Relaxed structures from a DFT study of isobutene adsorbed on bare Cu(111)

They can include metastable forms and reference structures, such as a clean host or a free molecule. Learned potentials proposed many of the starting structures, and made any amorphous part.

A slab (C4Cu64H8), relaxed in r2SCAN+rVV10 with the first 32 atoms held:
76
Lattice="10.07 0 0 -5.035 8.7209 0 0 0 27" pbc="T T F"
Cu 0 1.454 5
Cu 2.518 1.454 5
Cu 5.035 1.454 5
Cu 7.553 1.454 5
Cu -1.259 3.634 5
Cu 1.259 3.634 5
Cu 3.776 3.634 5
Cu 6.294 3.634 5
Cu -2.518 5.814 5
Cu 0 5.814 5
Cu 2.518 5.814 5
Cu 5.035 5.814 5
Cu -3.776 7.994 5
Cu -1.259 7.994 5
Cu 1.259 7.994 5
Cu 3.776 7.994 5
Cu 1.259 0.727 7.056
Cu 3.776 0.727 7.056
Cu 6.294 0.727 7.056
Cu 8.811 0.727 7.056
Cu 0 2.907 7.056
Cu 2.518 2.907 7.056
Cu 5.035 2.907 7.056
Cu 7.553 2.907 7.056
Cu -1.259 5.087 7.056
Cu 1.259 5.087 7.056
Cu 3.776 5.087 7.056
Cu 6.294 5.087 7.056
Cu -2.518 7.267 7.056
Cu 0 7.267 7.056
Cu 2.518 7.267 7.056
Cu 5.035 7.267 7.056
Cu 2.481 0.021 9.098
Cu 5 0.019 9.089
Cu 7.514 0.02 9.089
Cu 10.033 0.021 9.095
Cu 1.222 2.202 9.095
Cu 3.738 2.201 9.091
Cu 6.254 2.222 9.13
Cu 8.776 2.201 9.09
Cu -0.037 4.383 9.089
Cu 2.481 4.384 9.09
Cu 5.012 4.373 9.125
Cu 7.496 4.373 9.13
Cu -1.293 6.562 9.089
Cu 1.222 6.562 9.09
Cu 3.738 6.561 9.09
Cu 6.257 6.563 9.091
Cu -0.043 1.478 11.127
Cu 2.465 1.478 11.131
Cu 4.974 1.462 11.103
Cu 7.519 1.468 11.104
Cu -1.288 3.656 11.105
Cu 1.211 3.661 11.129
Cu 3.707 3.652 11.104
Cu -0.043 5.842 11.12
Cu 2.468 5.842 11.121
Cu -2.555 5.863 11.103
Cu 4.984 5.865 11.104
Cu -3.824 8.027 11.131
Cu -1.304 8.02 11.131
Cu 1.213 8.017 11.12
Cu 3.729 8.021 11.129
Cu 6.238 3.666 11.313
H 4.647 3.514 13.533
C 5.602 4.032 13.543
H 5.571 5.118 13.534
H 7.575 1.405 13.716
H -1.205 3.643 13.717
H 5.81 1.427 13.911
C 6.736 3.379 13.907
H -2.11 5.159 13.91
C 6.739 1.915 14.209
C -2.066 4.11 14.209
H 6.881 1.774 15.287
H -1.873 4.058 15.287

A slab (C4Cu64H8), relaxed in r2SCAN+rVV10 with the first 32 atoms held:
76
Lattice="10.07 0 0 -5.035 8.7209 0 0 0 27" pbc="T T F"
Cu 0 1.454 5
Cu 2.518 1.454 5
Cu 5.035 1.454 5
Cu 7.553 1.454 5
Cu -1.259 3.634 5
Cu 1.259 3.634 5
Cu 3.776 3.634 5
Cu 6.294 3.634 5
Cu -2.518 5.814 5
Cu 0 5.814 5
Cu 2.518 5.814 5
Cu 5.035 5.814 5
Cu -3.776 7.994 5
Cu -1.259 7.994 5
Cu 1.259 7.994 5
Cu 3.776 7.994 5
Cu 1.259 0.727 7.056
Cu 3.776 0.727 7.056
Cu 6.294 0.727 7.056
Cu 8.811 0.727 7.056
Cu 0 2.907 7.056
Cu 2.518 2.907 7.056
Cu 5.035 2.907 7.056
Cu 7.553 2.907 7.056
Cu -1.259 5.087 7.056
Cu 1.259 5.087 7.056
Cu 3.776 5.087 7.056
Cu 6.294 5.087 7.056
Cu -2.518 7.267 7.056
Cu 0 7.267 7.056
Cu 2.518 7.267 7.056
Cu 5.035 7.267 7.056
Cu 2.477 0.021 9.086
Cu 4.998 0.023 9.089
Cu 7.516 0.022 9.092
Cu 10.031 0.022 9.091
Cu 1.22 2.201 9.09
Cu 3.738 2.202 9.094
Cu 6.256 2.202 9.097
Cu 8.775 2.201 9.092
Cu -0.039 4.4 9.124
Cu 2.481 4.383 9.09
Cu 4.998 4.383 9.095
Cu 7.514 4.382 9.092
Cu -1.28 6.551 9.13
Cu 1.203 6.553 9.128
Cu 3.738 6.565 9.089
Cu 6.255 6.565 9.088
Cu -0.048 1.479 11.125
Cu 2.469 1.481 11.129
Cu 4.985 1.488 11.125
Cu 7.505 1.483 11.13
Cu -1.322 3.648 11.106
Cu 1.226 3.646 11.101
Cu 3.733 3.66 11.128
Cu 6.241 3.66 11.132
Cu -2.59 5.838 11.106
Cu 2.489 5.842 11.107
Cu 4.984 5.844 11.129
Cu -3.828 8.026 11.117
Cu -1.314 8.041 11.1
Cu 1.216 8.04 11.106
Cu 3.73 8.023 11.126
Cu -0.05 5.837 11.313
H -0.493 4.354 13.556
H 1.226 5.036 13.559
C 0.157 5.223 13.571
H -2.155 7.56 13.758
H 0.223 8.511 13.772
H -2.392 5.807 13.921
C -0.327 6.438 13.939
H 1.604 7.403 13.917
C -1.775 6.651 14.236
C 0.578 7.588 14.241
H -1.901 6.79 15.316
H 0.579 7.766 15.322

A slab (C4Cu64H8), relaxed in rev-vdW-DF2 with the first 32 atoms held:
76
Lattice="10.204 0 0 -5.102 8.8369 0 0 0 27.3591" pbc="T T F"
Cu 0 1.473 5.066
Cu 2.551 1.473 5.066
Cu 5.102 1.473 5.066
Cu 7.653 1.473 5.066
Cu -1.276 3.682 5.066
Cu 1.276 3.682 5.066
Cu 3.826 3.682 5.066
Cu 6.378 3.682 5.066
Cu -2.551 5.891 5.066
Cu 0 5.891 5.066
Cu 2.551 5.891 5.066
Cu 5.102 5.891 5.066
Cu -3.826 8.1 5.066
Cu -1.276 8.1 5.066
Cu 1.276 8.1 5.066
Cu 3.826 8.1 5.066
Cu 1.276 0.737 7.15
Cu 3.826 0.737 7.15
Cu 6.378 0.737 7.15
Cu 8.928 0.737 7.15
Cu 0 2.946 7.15
Cu 2.551 2.946 7.15
Cu 5.102 2.946 7.15
Cu 7.653 2.946 7.15
Cu -1.276 5.155 7.15
Cu 1.276 5.155 7.15
Cu 3.826 5.155 7.15
Cu 6.378 5.155 7.15
Cu -2.551 7.364 7.15
Cu 0 7.364 7.15
Cu 2.552 7.364 7.15
Cu 5.102 7.364 7.15
Cu 2.517 0.02 9.217
Cu 5.07 0.018 9.209
Cu 7.618 0.018 9.207
Cu 10.17 0.019 9.214
Cu 1.242 2.229 9.214
Cu 3.792 2.228 9.21
Cu 6.342 2.247 9.243
Cu 8.897 2.228 9.207
Cu -0.032 4.44 9.208
Cu 2.517 4.44 9.209
Cu 5.082 4.43 9.24
Cu 7.603 4.431 9.243
Cu -1.306 6.647 9.21
Cu 1.242 6.647 9.211
Cu 3.791 6.647 9.208
Cu 6.345 6.649 9.21
Cu 7.624 1.485 11.25
Cu -0.038 1.495 11.276
Cu 2.507 1.496 11.28
Cu 5.051 1.484 11.255
Cu -1.3 3.701 11.251
Cu 1.235 3.707 11.277
Cu 3.768 3.7 11.254
Cu -2.585 5.931 11.256
Cu -0.038 5.916 11.272
Cu 2.509 5.916 11.272
Cu 5.057 5.935 11.252
Cu -3.868 8.129 11.28
Cu -1.315 8.124 11.28
Cu 1.235 8.122 11.27
Cu 3.785 8.124 11.277
Cu 6.332 3.71 11.432
H 4.832 3.597 13.801
H 5.866 5.147 13.802
C 5.823 4.056 13.853
H 7.594 1.308 13.961
H -1.166 3.478 13.958
C 6.904 3.334 14.246
H 5.836 1.446 14.257
H -1.968 5.046 14.268
C 6.818 1.863 14.519
C -1.975 3.977 14.522
H 7.01 1.673 15.59
H -1.722 3.864 15.59

A slab (C4Cu64H8), relaxed in vdW-DF2 with the first 32 atoms held:
76
Lattice="10.6168 0 0 -5.3084 9.1944 0 0 0 28.4661" pbc="T T F"
Cu 0 1.533 5.271
Cu 2.655 1.533 5.271
Cu 5.308 1.533 5.271
Cu 7.963 1.533 5.271
Cu -1.327 3.831 5.271
Cu 1.327 3.831 5.271
Cu 3.981 3.831 5.271
Cu 6.636 3.831 5.271
Cu -2.655 6.13 5.271
Cu 0 6.13 5.271
Cu 2.655 6.13 5.271
Cu 5.308 6.13 5.271
Cu -3.981 8.428 5.271
Cu -1.327 8.428 5.271
Cu 1.327 8.428 5.271
Cu 3.981 8.428 5.271
Cu 1.327 0.766 7.439
Cu 3.981 0.766 7.439
Cu 6.636 0.766 7.439
Cu 9.289 0.766 7.439
Cu 0 3.065 7.439
Cu 2.655 3.065 7.439
Cu 5.308 3.065 7.439
Cu 7.963 3.065 7.439
Cu -1.327 5.363 7.439
Cu 1.327 5.363 7.439
Cu 3.981 5.363 7.439
Cu 6.636 5.363 7.439
Cu -2.655 7.662 7.439
Cu 0 7.662 7.439
Cu 2.655 7.662 7.439
Cu 5.308 7.662 7.439
Cu 2.632 0.013 9.589
Cu 5.287 0.011 9.585
Cu 7.94 0.01 9.583
Cu 10.595 0.012 9.587
Cu 1.305 2.312 9.587
Cu 3.958 2.311 9.585
Cu 6.612 2.318 9.598
Cu 9.27 2.31 9.582
Cu -0.02 4.612 9.583
Cu 2.632 4.611 9.585
Cu 5.291 4.607 9.598
Cu 7.934 4.607 9.598
Cu -1.348 6.909 9.585
Cu 1.306 6.908 9.587
Cu 3.958 6.908 9.585
Cu 6.613 6.909 9.585
Cu -0.019 1.543 11.742
Cu 2.632 1.544 11.745
Cu 5.283 1.539 11.731
Cu 7.949 1.536 11.723
Cu -1.337 3.841 11.723
Cu 1.307 3.844 11.744
Cu 3.952 3.841 11.732
Cu -2.672 6.148 11.731
Cu -0.02 6.142 11.741
Cu 2.633 6.142 11.743
Cu 5.285 6.15 11.732
Cu -4.003 8.442 11.745
Cu -1.348 8.44 11.745
Cu 1.306 8.439 11.74
Cu 3.96 8.439 11.743
Cu 6.614 3.844 11.79
H 8.028 1.458 14.692
H -1.216 3.716 14.7
H 5.248 3.614 14.82
H 6.206 5.19 14.824
C 6.205 4.111 14.923
H 6.342 1.493 15.24
C 7.325 3.429 15.223
H -2.026 5.193 15.253
C 7.331 1.927 15.398
C -1.957 4.115 15.405
H 7.675 1.657 16.402
H -1.561 3.929 16.41

The free adsorbate (C4H8), relaxed in rev-vdW-DF2:
12
C4H8
C 0.272 1.383 -0.657
C 0.038 0.193 -0.092
C 1.147 -0.75 0.277
C -1.351 -0.287 0.217
H -0.543 2.059 -0.92
H 1.286 1.719 -0.877
H 1.127 -0.978 1.356
H 1.03 -1.715 -0.245
H 2.134 -0.34 0.028
H -2.113 0.447 -0.075
H -1.563 -1.235 -0.305
H -1.464 -0.495 1.294

The free adsorbate (C4H8), relaxed in vdW-DF2:
12
C4H8
C 0.273 1.386 -0.658
C 0.039 0.196 -0.093
C 1.156 -0.756 0.278
C -1.362 -0.289 0.218
H -0.534 2.06 -0.921
H 1.279 1.724 -0.877
H 1.137 -0.978 1.351
H 1.039 -1.713 -0.24
H 2.135 -0.348 0.029
H -2.117 0.441 -0.074
H -1.571 -1.23 -0.302
H -1.473 -0.493 1.288
